Relaxed structures: P63/mmc CuAlO2(10-10) on P-4m2 Si3Ge(110) [diamond structure (100)]

2 cells of CuAlO2(10-10) on 2 of Si3Ge(110), with [1-210] along [001]; the film is strained by −3.0% and −3.2% in the plane and +1.7% along its normal. The learned potential PET-MAD placed the film on the substrate, for up to three pairs of terminations. DFT then relaxed up to 6 Å on each side of the interface, with the rest of the substrate held and the rest of the film rigid, and the same atoms of each slab alone.

The strained slab of P63/mmc CuAlO2(10-10) alone (32 Al, 32 Cu and 64 O atoms), relaxed in r2SCAN+rVV10:
128
Lattice="0 5.496 0 -10.9406 0 0 0 0 33.6" pbc="T T F"
O -10.205 1.279 7.19
Cu -8.365 1.279 7.152
O -6.524 1.279 7.189
O -10.205 4.027 7.19
Cu -8.364 4.027 7.152
O -6.524 4.027 7.19
Al -10.919 2.653 8.07
Al -5.81 2.653 8.069
Al -10.919 5.401 8.07
Al -5.81 5.401 8.069
O -4.706 1.279 8.81
O -1.082 1.278 8.811
O -4.706 4.027 8.81
O -1.082 4.027 8.811
Cu -2.894 1.278 8.904
Cu -2.894 4.026 8.904
O -10.166 2.653 9.764
Cu -8.364 2.652 9.775
O -6.562 2.653 9.763
O -10.167 5.401 9.764
Cu -8.365 5.4 9.775
O -6.562 5.401 9.763
Al -5.606 1.279 10.552
Al -0.182 1.279 10.553
Al -5.606 4.027 10.552
Al -0.182 4.027 10.553
O -4.689 2.653 11.386
Cu -2.894 2.653 11.381
O -1.099 2.653 11.387
O -4.689 5.401 11.386
Cu -2.894 5.401 11.381
O -1.099 5.401 11.386
O -10.175 1.279 12.222
Cu -8.365 1.279 12.227
O -6.555 1.28 12.221
O -10.175 4.027 12.222
Cu -8.365 4.027 12.227
O -6.555 4.028 12.221
Al -5.63 2.654 13.058
Al -0.159 2.653 13.059
Al -5.63 5.402 13.058
Al -0.159 5.401 13.059
O -4.698 1.273 13.892
Cu -2.894 1.278 13.887
O -1.091 1.286 13.893
O -4.698 4.021 13.892
Cu -2.894 4.026 13.887
O -1.091 4.034 13.893
O -10.168 2.647 14.723
Cu -8.365 2.652 14.724
O -6.562 2.661 14.721
O -10.168 5.395 14.723
Cu -8.365 5.4 14.724
O -6.562 5.409 14.721
Al -5.63 1.28 15.555
Al -0.159 1.279 15.556
Al -5.63 4.027 15.555
Al -0.159 4.027 15.556
O -4.698 2.647 16.389
Cu -2.894 2.652 16.384
O -1.091 2.66 16.389
O -4.698 5.395 16.389
Cu -2.894 5.4 16.384
O -1.091 5.408 16.389
O -10.168 1.273 17.219
Cu -8.365 1.278 17.22
O -6.562 1.287 17.218
O -10.168 4.021 17.219
Cu -8.365 4.026 17.22
O -6.562 4.035 17.218
Al -5.63 2.654 18.051
Al -0.159 2.653 18.052
Al -5.63 5.402 18.051
Al -0.159 5.401 18.052
O -4.698 1.273 18.886
Cu -2.894 1.278 18.881
O -1.091 1.286 18.886
O -4.698 4.021 18.886
Cu -2.894 4.026 18.881
O -1.091 4.034 18.886
O -10.168 2.647 19.716
Cu -8.365 2.652 19.717
O -6.562 2.661 19.715
O -10.168 5.395 19.716
Cu -8.365 5.4 19.717
O -6.562 5.409 19.715
Al -5.63 1.28 20.548
Al -0.159 1.279 20.549
Al -5.63 4.027 20.548
Al -0.159 4.027 20.549
O -4.704 2.653 21.381
Cu -2.894 2.651 21.378
O -1.085 2.653 21.382
O -4.704 5.401 21.381
Cu -2.894 5.399 21.378
O -1.085 5.401 21.382
O -10.16 1.278 22.217
Cu -8.364 1.277 22.227
O -6.569 1.28 22.216
O -10.16 4.026 22.217
Cu -8.364 4.025 22.227
O -6.569 4.028 22.216
Al -5.65 2.653 23.051
Al -0.139 2.653 23.052
Al -5.65 5.401 23.051
Al -0.139 5.401 23.052
O -4.696 1.279 23.838
Cu -2.894 1.276 23.838
O -1.092 1.278 23.838
O -4.696 4.027 23.838
Cu -2.894 4.024 23.838
O -1.092 4.026 23.838
Cu -8.364 2.649 24.714
Cu -8.364 5.397 24.714
O -10.179 2.652 24.798
O -6.549 2.654 24.795
O -10.179 5.4 24.798
O -6.549 5.402 24.795
Al -5.453 1.279 25.539
Al -0.336 1.28 25.54
Al -5.453 4.027 25.539
Al -0.336 4.027 25.54
O -4.736 2.653 26.416
O -1.057 2.653 26.414
O -4.736 5.401 26.416
O -1.057 5.401 26.414
Cu -2.897 2.651 26.48
Cu -2.897 5.399 26.48
